Relaxed surfaces of Nb4SnTi7O26 (P2/m)

Miller indices refer to the conventional cell with roughly a = 12.7 Å, b = 7.6 Å, c = 10.4 Å, beta = 100.9°. A slab's termination, or an adsorbate's site, needn't be the most stable one. Unless it was free, the lattice is the bulk crystal's, which may come from another functional.

A (001) slab (8 Nb, 52 O, 2 Sn and 14 Ti atoms), relaxed in r2SCAN:
76
Lattice="7.5925 0 0 0 12.7252 0 0 0 23.2153" pbc="T T F"
O 1.852 1.909 6.248
O 5.734 1.908 6.249
O 7.584 4.304 6.224
O 2.012 5.947 6.173
O 5.571 5.954 6.176
O 7.591 8.399 6.163
O 3.792 4.045 6.294
O 3.79 8.369 6.269
O 1.904 10.699 6.331
O 5.679 10.698 6.332
O 3.792 12.335 6.347
O 7.587 12.33 6.339
Sn 7.589 6.4 6.469
Ti 1.952 3.705 6.597
Ti 5.639 3.704 6.598
Ti 3.792 6.597 6.582
Ti 5.71 0.05 6.677
Ti 1.879 0.051 6.676
Ti 7.589 10.178 6.662
Ti 3.792 10.265 6.688
O 1.897 0.077 8.448
O 5.687 0.077 8.449
O 1.875 3.8 8.391
O 5.707 3.799 8.392
O -0.001 6.427 8.45
O 3.792 6.465 8.394
O -0.001 10.168 8.424
O 3.793 10.212 8.448
Nb 1.897 3.806 10.316
Nb 5.695 3.807 10.316
O 3.794 4.286 10.311
O 7.591 4.272 10.346
O 1.904 5.957 10.347
O 5.685 5.956 10.346
Nb 3.794 6.449 10.298
Nb 7.59 6.454 10.297
Nb 1.899 0.087 10.394
Nb 5.696 0.087 10.395
O 1.954 1.947 10.352
O 5.682 1.946 10.357
O 3.798 8.31 10.356
O 7.583 8.31 10.353
Nb 0.002 10.165 10.414
Nb 3.798 10.169 10.414
O 1.906 10.662 10.366
O 5.687 10.662 10.363
O 0.001 12.347 10.368
O 3.797 12.333 10.399
O 1.875 0.095 12.318
O 5.706 0.09 12.32
O 1.896 3.819 12.261
O 5.685 3.818 12.263
O 3.794 6.409 12.265
O 7.591 6.46 12.288
O 3.797 10.151 12.319
O 7.591 10.189 12.262
Ti 1.877 3.845 14.034
Ti 5.708 3.841 14.035
Ti 3.795 6.353 14.025
Ti 1.945 0.189 14.112
Ti 5.632 0.186 14.114
Ti 7.59 6.443 14.051
Ti 3.794 10.021 14.131
Sn 7.59 10.219 14.243
O 3.792 4.281 14.364
O 7.589 4.289 14.37
O 1.906 5.92 14.382
O 5.68 5.919 14.382
O 3.796 8.249 14.446
O 3.793 12.573 14.417
O 1.851 1.984 14.461
O 5.732 1.983 14.462
O 2.015 10.664 14.537
O 5.574 10.672 14.54
O 0.002 12.314 14.487
O 7.586 8.221 14.552

A (001) slab with H2O added as an adsorbate (2 H, 8 Nb, 53 O, 2 Sn and 14 Ti atoms), relaxed in r2SCAN with the first 28 atoms held:
79
Lattice="7.5925 0 0 0 12.7252 0 0 0 23.2153" pbc="T T F"
O 1.852 1.909 6.248
O 5.734 1.908 6.249
O 7.584 4.304 6.224
O 2.012 5.947 6.173
O 5.571 5.954 6.176
O 7.591 8.399 6.163
O 3.792 4.045 6.294
O 3.79 8.369 6.269
O 1.904 10.699 6.331
O 5.679 10.698 6.332
O 3.792 12.335 6.347
O 7.587 12.33 6.339
Sn 7.589 6.4 6.469
Ti 1.952 3.705 6.597
Ti 5.639 3.704 6.598
Ti 3.792 6.597 6.582
Ti 5.71 0.05 6.677
Ti 1.879 0.051 6.676
Ti 7.589 10.178 6.662
Ti 3.792 10.265 6.688
O 1.897 0.077 8.448
O 5.687 0.077 8.449
O 1.875 3.8 8.391
O 5.707 3.799 8.392
O -0.001 6.427 8.45
O 3.792 6.465 8.394
O -0.001 10.168 8.424
O 3.793 10.212 8.448
Nb 1.899 3.804 10.315
Nb 5.697 3.807 10.317
O 0 4.271 10.343
O 3.795 4.286 10.309
O 1.906 5.958 10.348
O 5.686 5.957 10.346
Nb 3.795 6.449 10.297
Nb -0.001 6.455 10.293
O 3.813 8.307 10.349
Nb 1.898 0.085 10.391
Nb 5.695 0.088 10.394
O 1.948 1.947 10.352
O 5.674 1.948 10.352
O 0.009 8.31 10.359
Nb 0 10.166 10.44
Nb 3.796 10.169 10.405
O 1.904 10.662 10.369
O 5.687 10.661 10.375
O 0 12.345 10.377
O 3.797 12.328 10.396
O 1.893 0.103 12.315
O 5.698 0.108 12.316
O 1.895 3.82 12.26
O 5.686 3.819 12.261
O 3.793 6.407 12.266
O 7.588 6.449 12.284
O 3.779 10.133 12.309
O 7.59 10.183 12.289
Ti 1.875 3.846 14.033
Ti 5.708 3.842 14.034
Ti 3.793 6.344 14.023
Ti 7.586 6.422 14.04
Ti 1.956 0.206 14.107
Ti 5.634 0.205 14.11
Ti 3.799 10.002 14.114
Sn 7.577 10.241 14.301
O 3.791 4.282 14.366
O 7.588 4.295 14.375
O 1.905 5.918 14.39
O 5.678 5.914 14.389
O 3.797 12.647 14.43
O 1.84 2 14.468
O 5.75 2 14.47
O 3.792 8.231 14.47
O 2.057 10.679 14.548
O 5.546 10.68 14.515
O 0.004 12.33 14.473
O 7.575 8.194 14.562
H 0.126 8.999 16.482
O 0.193 9.969 16.56
H 1.14 10.156 16.644

A (001) slab with H2O added as an adsorbate (2 H, 8 Nb, 53 O, 2 Sn and 14 Ti atoms), relaxed in r2SCAN with the first 28 atoms held:
79
Lattice="7.5925 0 0 0 12.7252 0 0 0 23.2153" pbc="T T F"
O 1.852 1.909 6.248
O 5.734 1.908 6.249
O 7.584 4.304 6.224
O 2.012 5.947 6.173
O 5.571 5.954 6.176
O 7.591 8.399 6.163
O 3.792 4.045 6.294
O 3.79 8.369 6.269
O 1.904 10.699 6.331
O 5.679 10.698 6.332
O 3.792 12.335 6.347
O 7.587 12.33 6.339
Sn 7.589 6.4 6.469
Ti 1.952 3.705 6.597
Ti 5.639 3.704 6.598
Ti 3.792 6.597 6.582
Ti 5.71 0.05 6.677
Ti 1.879 0.051 6.676
Ti 7.589 10.178 6.662
Ti 3.792 10.265 6.688
O 1.897 0.077 8.448
O 5.687 0.077 8.449
O 1.875 3.8 8.391
O 5.707 3.799 8.392
O -0.001 6.427 8.45
O 3.792 6.465 8.394
O -0.001 10.168 8.424
O 3.793 10.212 8.448
Nb 1.905 3.803 10.309
Nb 5.701 3.807 10.313
O 0.004 4.271 10.344
O 3.802 4.287 10.307
O 1.911 5.959 10.346
O 5.693 5.958 10.348
Nb 3.801 6.45 10.297
Nb 0.007 6.455 10.295
O 3.828 8.308 10.345
Nb 1.893 0.086 10.439
Nb 5.694 0.087 10.383
O 1.961 1.948 10.37
O 5.665 1.949 10.354
O 0.041 8.31 10.352
Nb 0.004 10.167 10.406
Nb 3.799 10.169 10.409
O 1.907 10.662 10.372
O 5.685 10.664 10.359
O 3.799 12.332 10.425
O 7.591 12.344 10.356
O 1.849 0.078 12.344
O 5.752 0.113 12.313
O 1.906 3.846 12.254
O 5.694 3.821 12.264
O 3.798 6.409 12.263
O 0 6.463 12.291
O 3.79 10.12 12.314
O 7.567 10.189 12.256
Ti 1.889 3.87 14.021
Ti 5.722 3.861 14.032
Ti 3.797 6.349 14.022
Ti 5.686 0.216 14.094
Ti 0.002 6.445 14.05
Ti 3.773 9.987 14.121
Ti 2.038 0.197 14.187
Sn 7.561 10.207 14.229
O 1.888 2.029 14.447
O 0.005 4.301 14.38
O 3.805 4.294 14.372
O 1.911 5.927 14.385
O 5.691 5.924 14.383
O 3.82 12.615 14.392
O 5.773 2.003 14.481
O 3.772 8.222 14.461
O 5.529 10.619 14.527
O 1.995 10.679 14.502
O 7.495 12.289 14.541
O 7.59 8.222 14.565
H 0.741 12.683 16.322
O 1.685 0.171 16.416
H 1.718 1.117 16.602

A (001) slab with H2O added as an adsorbate (2 H, 8 Nb, 53 O, 2 Sn and 14 Ti atoms), relaxed in r2SCAN with the first 28 atoms held:
79
Lattice="7.5925 0 0 0 12.7252 0 0 0 23.2153" pbc="T T F"
O 1.852 1.909 6.248
O 5.734 1.908 6.249
O 7.584 4.304 6.224
O 2.012 5.947 6.173
O 5.571 5.954 6.176
O 7.591 8.399 6.163
O 3.792 4.045 6.294
O 3.79 8.369 6.269
O 1.904 10.699 6.331
O 5.679 10.698 6.332
O 3.792 12.335 6.347
O 7.587 12.33 6.339
Sn 7.589 6.4 6.469
Ti 1.952 3.705 6.597
Ti 5.639 3.704 6.598
Ti 3.792 6.597 6.582
Ti 5.71 0.05 6.677
Ti 1.879 0.051 6.676
Ti 7.589 10.178 6.662
Ti 3.792 10.265 6.688
O 1.897 0.077 8.448
O 5.687 0.077 8.449
O 1.875 3.8 8.391
O 5.707 3.799 8.392
O -0.001 6.427 8.45
O 3.792 6.465 8.394
O -0.001 10.168 8.424
O 3.793 10.212 8.448
O 2.322 1.945 10.293
O 6.128 1.946 10.295
Nb 2.039 3.786 10.306
Nb 5.836 3.788 10.31
O 3.899 4.3 10.297
O 2.005 5.948 10.347
Nb 0.13 6.459 10.273
Nb 3.926 6.457 10.29
O 4.184 8.304 10.313
Nb 2.033 0.094 10.378
Nb 5.83 0.102 10.382
O 0.104 4.293 10.357
O 5.79 5.944 10.356
O 0.366 8.304 10.37
Nb 3.92 10.158 10.395
O 1.998 10.676 10.384
O 5.792 10.674 10.406
O 0.101 12.319 10.408
O 3.899 12.308 10.381
Nb 0.121 10.155 10.493
O 1.923 3.759 12.241
O 5.648 3.75 12.237
O 1.929 0.198 12.29
O 5.659 0.208 12.287
O 3.795 6.445 12.259
O 7.587 6.446 12.284
O 0.045 10.138 12.345
O 3.783 10.079 12.283
Ti 1.915 3.818 14.017
Ti 5.66 3.815 14.015
Ti 7.584 6.246 13.997
Ti 3.79 6.379 14.015
Ti 1.963 0.241 14.082
Ti 5.621 0.241 14.083
Ti 3.799 10.02 14.09
O 3.786 4.267 14.347
O 7.583 4.296 14.31
O 3.8 0.042 14.42
O 1.907 5.902 14.372
O 5.667 5.895 14.371
Sn 7.588 10.365 14.393
O 5.51 10.775 14.408
O 0.006 12.444 14.395
O 1.829 2.04 14.504
O 5.755 2.041 14.505
O 3.79 8.233 14.464
O 2.098 10.785 14.458
O 7.559 8.142 14.609
H 7.568 8.265 15.578
O 7.563 10.05 16.37
H 0.788 10.383 16.752

A (001) slab with NH3 added as an adsorbate (3 H, 1 N, 8 Nb, 52 O, 2 Sn and 14 Ti atoms), relaxed in r2SCAN with the first 28 atoms held:
80
Lattice="7.5925 0 0 0 12.7252 0 0 0 23.2153" pbc="T T F"
O 1.852 1.909 6.248
O 5.734 1.908 6.249
O 7.584 4.304 6.224
O 2.012 5.947 6.173
O 5.571 5.954 6.176
O 7.591 8.399 6.163
O 3.792 4.045 6.294
O 3.79 8.369 6.269
O 1.904 10.699 6.331
O 5.679 10.698 6.332
O 3.792 12.335 6.347
O 7.587 12.33 6.339
Sn 7.589 6.4 6.469
Ti 1.952 3.705 6.597
Ti 5.639 3.704 6.598
Ti 3.792 6.597 6.582
Ti 5.71 0.05 6.677
Ti 1.879 0.051 6.676
Ti 7.589 10.178 6.662
Ti 3.792 10.265 6.688
O 1.897 0.077 8.448
O 5.687 0.077 8.449
O 1.875 3.8 8.391
O 5.707 3.799 8.392
O -0.001 6.427 8.45
O 3.792 6.465 8.394
O -0.001 10.168 8.424
O 3.793 10.212 8.448
O 1.956 1.947 10.349
Nb 1.901 3.805 10.315
Nb 5.699 3.805 10.316
O 0.001 4.268 10.34
O 3.797 4.284 10.31
O 1.908 5.956 10.345
O 5.687 5.957 10.344
Nb 3.797 6.448 10.296
Nb 0.001 6.454 10.295
O 3.822 8.306 10.347
Nb 1.899 0.087 10.389
Nb 5.696 0.086 10.39
O 5.677 1.946 10.352
O 0.029 8.311 10.369
Nb 3.799 10.167 10.403
O 1.905 10.663 10.375
O 5.689 10.661 10.373
O 0.001 12.347 10.378
O 3.797 12.326 10.397
Nb 0.003 10.166 10.451
O 1.892 0.112 12.314
O 5.692 0.108 12.315
O 1.897 3.815 12.26
O 5.687 3.817 12.261
O 3.794 6.407 12.266
O 7.59 6.427 12.273
O 3.793 10.125 12.307
O 7.588 10.196 12.3
Ti 1.873 3.843 14.033
Ti 5.712 3.843 14.034
Ti 3.794 6.338 14.022
Ti 7.59 6.424 14.035
Ti 1.951 0.211 14.103
Ti 5.627 0.208 14.104
Ti 3.795 9.994 14.11
Sn 7.589 10.229 14.323
O 3.793 4.283 14.371
O 7.59 4.281 14.381
O 1.905 5.912 14.392
O 5.683 5.91 14.392
O 3.79 12.669 14.441
O 1.836 2.003 14.48
O 5.748 2.002 14.479
O 3.797 8.224 14.485
O 7.58 8.185 14.512
O 2.06 10.677 14.535
O 5.53 10.69 14.53
O 0.002 12.342 14.488
N 0.001 10.105 16.588
H 6.86 9.467 16.873
H 0.898 9.736 16.88
H 7.435 11.014 17.008

A (001) slab with NH3 added as an adsorbate (3 H, 1 N, 8 Nb, 52 O, 2 Sn and 14 Ti atoms), relaxed in r2SCAN with the first 28 atoms held:
80
Lattice="7.5925 0 0 0 12.7252 0 0 0 23.2153" pbc="T T F"
O 1.852 1.909 6.248
O 5.734 1.908 6.249
O 7.584 4.304 6.224
O 2.012 5.947 6.173
O 5.571 5.954 6.176
O 7.591 8.399 6.163
O 3.792 4.045 6.294
O 3.79 8.369 6.269
O 1.904 10.699 6.331
O 5.679 10.698 6.332
O 3.792 12.335 6.347
O 7.587 12.33 6.339
Sn 7.589 6.4 6.469
Ti 1.952 3.705 6.597
Ti 5.639 3.704 6.598
Ti 3.792 6.597 6.582
Ti 5.71 0.05 6.677
Ti 1.879 0.051 6.676
Ti 7.589 10.178 6.662
Ti 3.792 10.265 6.688
O 1.897 0.077 8.448
O 5.687 0.077 8.449
O 1.875 3.8 8.391
O 5.707 3.799 8.392
O -0.001 6.427 8.45
O 3.792 6.465 8.394
O -0.001 10.168 8.424
O 3.793 10.212 8.448
O 5.998 1.946 10.34
Nb 2.008 3.791 10.301
Nb 5.806 3.799 10.309
O 0.082 4.287 10.349
O 3.881 4.29 10.31
O 1.991 5.944 10.346
Nb 0.113 6.464 10.291
Nb 3.902 6.455 10.293
O 0.397 8.307 10.322
O 4.118 8.307 10.327
Nb 5.794 0.089 10.379
O 2.235 1.948 10.358
O 5.771 5.951 10.351
Nb 0.11 10.149 10.399
Nb 3.9 10.162 10.399
O 1.986 10.674 10.376
O 5.766 10.663 10.361
O 0.072 12.321 10.37
O 3.88 12.318 10.417
Nb 1.989 0.088 10.453
O 1.903 3.838 12.249
O 7.581 10.137 12.246
O 1.874 0.092 12.333
O 5.724 0.132 12.311
O 5.687 3.796 12.26
O 3.804 6.435 12.258
O 7.58 6.505 12.283
O 3.795 10.092 12.307
Ti 1.883 3.899 14.009
Ti 5.718 3.85 14.026
Ti 3.808 6.357 14.014
Ti 7.585 6.461 14.041
Ti 5.675 0.208 14.09
Ti 3.781 9.982 14.11
Ti 2.005 0.245 14.217
Sn 7.572 10.215 14.216
O 1.876 2.043 14.445
O 0.001 4.31 14.368
O 3.805 4.302 14.368
O 1.908 5.935 14.368
O 5.692 5.928 14.376
O 3.813 12.625 14.412
O 5.767 2.003 14.495
O 3.8 8.22 14.477
O 2.012 10.62 14.536
O 5.541 10.649 14.531
O 7.534 12.297 14.475
O 7.577 8.227 14.582
N 1.858 0.146 16.464
H 0.943 0.473 16.748
H 1.991 11.925 16.801
H 2.562 0.747 16.875

A (001) slab with NH3 added as an adsorbate (3 H, 1 N, 8 Nb, 52 O, 2 Sn and 14 Ti atoms), relaxed in r2SCAN with the first 28 atoms held:
80
Lattice="7.5925 0 0 0 12.7252 0 0 0 23.2153" pbc="T T F"
O 1.852 1.909 6.248
O 5.734 1.908 6.249
O 7.584 4.304 6.224
O 2.012 5.947 6.173
O 5.571 5.954 6.176
O 7.591 8.399 6.163
O 3.792 4.045 6.294
O 3.79 8.369 6.269
O 1.904 10.699 6.331
O 5.679 10.698 6.332
O 3.792 12.335 6.347
O 7.587 12.33 6.339
Sn 7.589 6.4 6.469
Ti 1.952 3.705 6.597
Ti 5.639 3.704 6.598
Ti 3.792 6.597 6.582
Ti 5.71 0.05 6.677
Ti 1.879 0.051 6.676
Ti 7.589 10.178 6.662
Ti 3.792 10.265 6.688
O 1.897 0.077 8.448
O 5.687 0.077 8.449
O 1.875 3.8 8.391
O 5.707 3.799 8.392
O -0.001 6.427 8.45
O 3.792 6.465 8.394
O -0.001 10.168 8.424
O 3.793 10.212 8.448
O 6.015 1.947 10.342
Nb 5.796 3.804 10.304
O 3.876 4.299 10.308
O 5.765 5.955 10.347
Nb 3.893 6.45 10.288
Nb 0.105 6.465 10.289
O 0.389 8.311 10.324
O 4.097 8.309 10.336
Nb 2.011 0.097 10.377
Nb 5.81 0.096 10.385
O 2.246 1.941 10.352
Nb 1.994 3.8 10.366
O 0.071 4.296 10.357
O 1.983 5.945 10.353
Nb 0.118 10.151 10.406
Nb 3.907 10.16 10.404
O 1.995 10.674 10.37
O 5.773 10.664 10.365
O 0.085 12.33 10.371
O 3.886 12.327 10.402
O 1.887 0.071 12.304
O 5.711 0.122 12.319
O 1.91 3.807 12.269
O 5.667 3.787 12.251
O 3.799 6.441 12.254
O 7.568 6.513 12.276
O 0.005 10.148 12.254
O 3.807 10.125 12.316
Ti 5.686 3.846 14.012
Ti 3.785 6.366 14.006
Ti 7.58 6.458 14.032
Ti 1.949 0.148 14.083
Ti 5.634 0.194 14.104
Ti 1.853 3.828 14.125
Ti 3.793 10.018 14.119
Sn 7.577 10.211 14.231
O 7.573 4.302 14.344
O 1.828 1.943 14.42
O 3.804 4.3 14.351
O 5.679 5.93 14.378
O 1.897 5.953 14.367
O 3.795 12.565 14.422
O 5.723 1.992 14.495
O 3.79 8.25 14.465
O 2.005 10.667 14.525
O 5.566 10.666 14.535
O 7.578 12.304 14.484
O 7.574 8.224 14.584
N 1.897 3.82 16.404
H 1.092 3.308 16.744
H 2.736 3.345 16.712
H 1.884 4.754 16.796

A (001) slab with NH3 added as an adsorbate (3 H, 1 N, 8 Nb, 52 O, 2 Sn and 14 Ti atoms), relaxed in r2SCAN with the first 28 atoms held:
80
Lattice="7.5925 0 0 0 12.7252 0 0 0 23.2153" pbc="T T F"
O 1.852 1.909 6.248
O 5.734 1.908 6.249
O 7.584 4.304 6.224
O 2.012 5.947 6.173
O 5.571 5.954 6.176
O 7.591 8.399 6.163
O 3.792 4.045 6.294
O 3.79 8.369 6.269
O 1.904 10.699 6.331
O 5.679 10.698 6.332
O 3.792 12.335 6.347
O 7.587 12.33 6.339
Sn 7.589 6.4 6.469
Ti 1.952 3.705 6.597
Ti 5.639 3.704 6.598
Ti 3.792 6.597 6.582
Ti 5.71 0.05 6.677
Ti 1.879 0.051 6.676
Ti 7.589 10.178 6.662
Ti 3.792 10.265 6.688
O 1.897 0.077 8.448
O 5.687 0.077 8.449
O 1.875 3.8 8.391
O 5.707 3.799 8.392
O -0.001 6.427 8.45
O 3.792 6.465 8.394
O -0.001 10.168 8.424
O 3.793 10.212 8.448
O 2.256 1.949 10.326
O 6.029 1.946 10.336
Nb 2.01 3.799 10.309
Nb 5.81 3.799 10.312
O 3.882 4.289 10.308
Nb 0.114 6.468 10.291
Nb 3.905 6.46 10.288
O 0.405 8.307 10.32
Nb 2.01 0.097 10.379
Nb 5.808 0.091 10.379
O 0.084 4.293 10.351
O 1.992 5.939 10.35
O 5.772 5.955 10.352
O 4.099 8.306 10.361
Nb 0.117 10.152 10.392
O 1.992 10.688 10.38
O 5.777 10.673 10.359
O 0.087 12.333 10.382
O 3.883 12.333 10.402
Nb 3.905 10.169 10.468
O 7.589 10.13 12.234
O 1.898 0.143 12.31
O 5.691 0.129 12.312
O 1.895 3.777 12.254
O 5.682 3.787 12.255
O 3.798 6.391 12.259
O 7.582 6.501 12.286
O 3.821 10.154 12.336
Ti 1.866 3.826 14.024
Ti 5.711 3.825 14.026
Ti 3.792 6.311 14.007
Ti 7.586 6.445 14.043
Ti 1.945 0.19 14.094
Ti 5.634 0.186 14.095
Ti 3.791 9.989 14.235
Sn 7.584 10.214 14.196
O 3.79 4.275 14.356
O 7.587 4.283 14.358
O 1.897 5.91 14.378
O 5.683 5.909 14.385
O 3.791 8.216 14.443
O 1.844 1.988 14.485
O 5.734 1.987 14.481
O 1.976 10.677 14.467
O 5.606 10.686 14.486
O 7.59 12.334 14.469
O 3.79 12.581 14.473
O 7.583 8.22 14.591
N 3.787 10.205 16.485
H 3.791 11.198 16.687
H 2.961 9.79 16.897
H 4.611 9.785 16.897

A (001) slab with NH3 added as an adsorbate (3 H, 1 N, 8 Nb, 52 O, 2 Sn and 14 Ti atoms), relaxed in r2SCAN with the first 28 atoms held:
80
Lattice="7.5925 0 0 0 12.7252 0 0 0 23.2153" pbc="T T F"
O 1.852 1.909 6.248
O 5.734 1.908 6.249
O 7.584 4.304 6.224
O 2.012 5.947 6.173
O 5.571 5.954 6.176
O 7.591 8.399 6.163
O 3.792 4.045 6.294
O 3.79 8.369 6.269
O 1.904 10.699 6.331
O 5.679 10.698 6.332
O 3.792 12.335 6.347
O 7.587 12.33 6.339
Sn 7.589 6.4 6.469
Ti 1.952 3.705 6.597
Ti 5.639 3.704 6.598
Ti 3.792 6.597 6.582
Ti 5.71 0.05 6.677
Ti 1.879 0.051 6.676
Ti 7.589 10.178 6.662
Ti 3.792 10.265 6.688
O 1.897 0.077 8.448
O 5.687 0.077 8.449
O 1.875 3.8 8.391
O 5.707 3.799 8.392
O -0.001 6.427 8.45
O 3.792 6.465 8.394
O -0.001 10.168 8.424
O 3.793 10.212 8.448
O 2.32 1.946 10.307
O 6.096 1.944 10.31
Nb 2.034 3.792 10.302
Nb 5.836 3.797 10.308
O 0.103 4.285 10.332
O 3.899 4.294 10.308
O 2.011 5.94 10.34
O 5.787 5.938 10.334
Nb 0.135 6.46 10.289
Nb 3.93 6.451 10.289
O 4.19 8.307 10.31
Nb 2.032 0.098 10.384
Nb 5.831 0.102 10.385
O 0.395 8.316 10.364
Nb 3.922 10.152 10.378
O 2.006 10.68 10.384
O 5.788 10.662 10.419
O 0.099 12.324 10.392
O 3.9 12.304 10.396
Nb 0.129 10.153 10.482
O 1.895 3.782 12.239
O 5.686 3.768 12.242
O 3.811 6.44 12.248
O 7.573 6.422 12.241
O 1.904 0.189 12.296
O 5.673 0.186 12.3
O 3.752 10.037 12.298
O 0.064 10.177 12.339
Ti 5.722 3.844 14.016
Ti 1.863 3.883 14.007
Ti 3.808 6.298 14.005
Ti 7.578 6.417 14.008
Ti 1.913 0.311 14.091
Ti 5.59 0.267 14.091
Ti 3.89 9.88 14.07
O -0.001 4.29 14.35
O 3.791 4.278 14.339
O 1.906 5.916 14.35
O 3.786 0.094 14.413
O 5.684 5.881 14.366
O 7.53 8.159 14.435
Sn 7.484 10.216 14.38
O 0.056 12.345 14.42
O 5.787 2.034 14.507
O 1.783 2.056 14.496
O 3.882 8.153 14.519
O 5.491 10.729 14.47
O 2.221 10.664 14.647
H 1.862 10.496 15.595
N 0.45 10.207 16.394
H 0.248 9.316 16.831
H 0.003 10.941 16.929

A (001) slab with NH3 added as an adsorbate (3 H, 1 N, 8 Nb, 52 O, 2 Sn and 14 Ti atoms), relaxed in r2SCAN with the first 28 atoms held:
80
Lattice="7.5925 0 0 0 12.7252 0 0 0 23.2153" pbc="T T F"
O 1.852 1.909 6.248
O 5.734 1.908 6.249
O 7.584 4.304 6.224
O 2.012 5.947 6.173
O 5.571 5.954 6.176
O 7.591 8.399 6.163
O 3.792 4.045 6.294
O 3.79 8.369 6.269
O 1.904 10.699 6.331
O 5.679 10.698 6.332
O 3.792 12.335 6.347
O 7.587 12.33 6.339
Sn 7.589 6.4 6.469
Ti 1.952 3.705 6.597
Ti 5.639 3.704 6.598
Ti 3.792 6.597 6.582
Ti 5.71 0.05 6.677
Ti 1.879 0.051 6.676
Ti 7.589 10.178 6.662
Ti 3.792 10.265 6.688
O 1.897 0.077 8.448
O 5.687 0.077 8.449
O 1.875 3.8 8.391
O 5.707 3.799 8.392
O -0.001 6.427 8.45
O 3.792 6.465 8.394
O -0.001 10.168 8.424
O 3.793 10.212 8.448
O 1.97 1.946 10.348
Nb 1.905 3.805 10.315
Nb 5.704 3.807 10.316
O 0.005 4.269 10.34
O 3.801 4.285 10.311
O 1.913 5.955 10.346
O 5.691 5.956 10.344
Nb 3.802 6.447 10.296
Nb 0.007 6.454 10.295
O 3.83 8.307 10.345
Nb 1.905 0.088 10.388
Nb 5.701 0.087 10.389
O 5.691 1.946 10.351
O 0.04 8.311 10.37
Nb 3.804 10.167 10.404
O 1.91 10.664 10.375
O 5.694 10.662 10.373
O 0.006 12.349 10.379
O 3.802 12.328 10.397
Nb 0.008 10.165 10.452
O 1.892 0.113 12.316
O 5.696 0.11 12.316
O 1.895 3.812 12.26
O 5.688 3.815 12.261
O 3.795 6.415 12.267
O 7.588 6.424 12.274
O 3.793 10.125 12.308
O 7.59 10.196 12.301
Ti 1.874 3.843 14.034
Ti 5.709 3.844 14.034
Ti 3.793 6.346 14.024
Ti 7.59 6.423 14.035
Ti 1.953 0.208 14.103
Ti 5.633 0.209 14.103
Ti 3.793 10.001 14.112
Sn 7.589 10.229 14.324
O 3.793 4.282 14.369
O 7.59 4.283 14.381
O 1.907 5.913 14.391
O 5.68 5.912 14.394
O 3.793 12.66 14.439
O 1.837 2.002 14.482
O 5.748 2.003 14.481
O 3.793 8.228 14.486
O 7.588 8.186 14.515
O 2.055 10.687 14.534
O 5.53 10.685 14.532
O 7.588 12.343 14.49
N 7.581 10.116 16.593
H 6.781 9.562 16.875
H 0.838 9.653 16.893
H 7.527 11.038 17.009

A (001) slab (8 Nb, 52 O, 2 Sn and 14 Ti atoms), relaxed in r2SCAN with the first 28 atoms held:
76
Lattice="7.5925 0 0 0 12.7252 0 0 0 23.2153" pbc="T T F"
O 1.852 1.909 6.248
O 5.734 1.908 6.249
O 7.584 4.304 6.224
O 2.012 5.947 6.173
O 5.571 5.954 6.176
O 7.591 8.399 6.163
O 3.792 4.045 6.294
O 3.79 8.369 6.269
O 1.904 10.699 6.331
O 5.679 10.698 6.332
O 3.792 12.335 6.347
O 7.587 12.33 6.339
Sn 7.589 6.4 6.469
Ti 1.952 3.705 6.597
Ti 5.639 3.704 6.598
Ti 3.792 6.597 6.582
Ti 5.71 0.05 6.677
Ti 1.879 0.051 6.676
Ti 7.589 10.178 6.662
Ti 3.792 10.265 6.688
O 1.897 0.077 8.448
O 5.687 0.077 8.449
O 1.875 3.8 8.391
O 5.707 3.799 8.392
O -0.001 6.427 8.45
O 3.792 6.465 8.394
O -0.001 10.168 8.424
O 3.793 10.212 8.448
O 2.271 1.946 10.328
O 6.03 1.946 10.338
Nb 2.009 3.796 10.311
Nb 5.809 3.8 10.313
O 0.084 4.29 10.348
O 3.881 4.294 10.31
O 1.991 5.938 10.348
O 5.772 5.951 10.349
Nb 0.113 6.465 10.293
Nb 3.905 6.455 10.295
O 0.406 8.309 10.326
O 4.134 8.308 10.333
Nb 2.013 0.096 10.389
Nb 5.813 0.093 10.39
Nb 0.123 10.151 10.408
Nb 3.914 10.16 10.407
O 1.999 10.681 10.375
O 5.779 10.666 10.362
O 0.091 12.328 10.371
O 3.888 12.324 10.405
O 1.883 0.134 12.309
O 5.714 0.118 12.313
O 1.894 3.781 12.251
O 5.678 3.791 12.252
O 3.793 6.435 12.256
O 7.577 6.498 12.277
O 0.006 10.15 12.251
O 3.806 10.115 12.31
Ti 1.869 3.839 14.024
Ti 5.703 3.841 14.025
Ti 3.787 6.354 14.015
Ti 7.583 6.45 14.04
Ti 1.949 0.196 14.103
Ti 5.634 0.195 14.105
Ti 3.791 10.009 14.12
Sn 7.584 10.218 14.232
O 3.785 4.287 14.35
O 7.583 4.291 14.351
O 1.896 5.92 14.361
O 5.676 5.918 14.368
O 3.791 12.588 14.407
O 1.843 1.989 14.47
O 5.732 1.99 14.467
O 3.788 8.241 14.454
O 2.014 10.668 14.514
O 5.566 10.67 14.524
O 7.587 12.312 14.472
O 7.581 8.222 14.56
